Orthorhombic In2S2Te from first principles

This crystal was derived from Sc2S2Te (Immm; itself a constructed crystal) by replacing Sc by In.

Method
Structure relaxed by r2SCAN in the program VASP. Relaxed separately: PBEsol (VASP), the machine-learned potential SevenNet-l3i5 and TM (VASP).

Computing times, on virtual CPUs of a shared Intel Xeon server
Method | k-points | One run
r2SCAN (VASP) | 10×10×10 | not given
PBEsol (VASP) | 10×10×10 | not given
rSCAN (GPAW) | 10×10×10 | 9.2 min on 8 CPUs
TM (VASP) | 10×10×10 | not given
HSE06 (VASP) | 6×6×6 | not given
SevenNet-l3i5 | n/a | under 1 s on 1 CPU
One run is the wall time to compute the 5-atom cell from scratch, at fixed geometry with those k-points, plus any analysis of its bands, orbitals and charges, which differs between methods.

A machine-learned potential finds that this structure, once disturbed, distorts and gains at least 47 meV per atom. The formation energy's elemental references include the S8 molecule. TM is Tao and Mo's meta-GGA, which comes from an expansion of the density matrix. The density of states is a broadened average over interpolated bands, and can be 20% or more from the value at the Fermi level itself.

Structure
The crystal is orthorhombic, Immm (No. 71), with a = 3.916 Å, b = 5.405 Å, c = 12.944 Å. Its sites are S 4j (0, 1/2, 0.1978); In 4i (0, 0, 0.1716); Te 2b (1/2, 0, 0).

Properties
Property | Method and value
Formation energy (eV/atom) | r2SCAN gives −0.522, PBEsol gives −0.367, SevenNet-l3i5 gives −0.410, TM gives −0.444
Volume per atom (Å³) | r2SCAN gives 27.40, PBEsol gives 26.81, SevenNet-l3i5 gives 28.73, TM gives 26.51
Bulk modulus (GPa) | PBEsol gives 40, SevenNet-l3i5 gives 34
Density of states at E_F (states/eV per atom) | r2SCAN gives 0.21, PBEsol gives 0.26, TM gives 0.21
Shear modulus (GPa) | PBEsol gives 19, SevenNet-l3i5 gives 17
Debye temperature from elasticity (K) | PBEsol gives 213, SevenNet-l3i5 gives 200
Highest phonon at Γ (cm⁻¹) | SevenNet-l3i5 gives 252

It has no band gap in r2SCAN, and the states at the Fermi level are mainly Te p and S p.

Stability
At 0 K, local-orbital WC in the program SIESTA finds it unstable, with imaginary vibration at the zone centre (down to 45i cm⁻¹).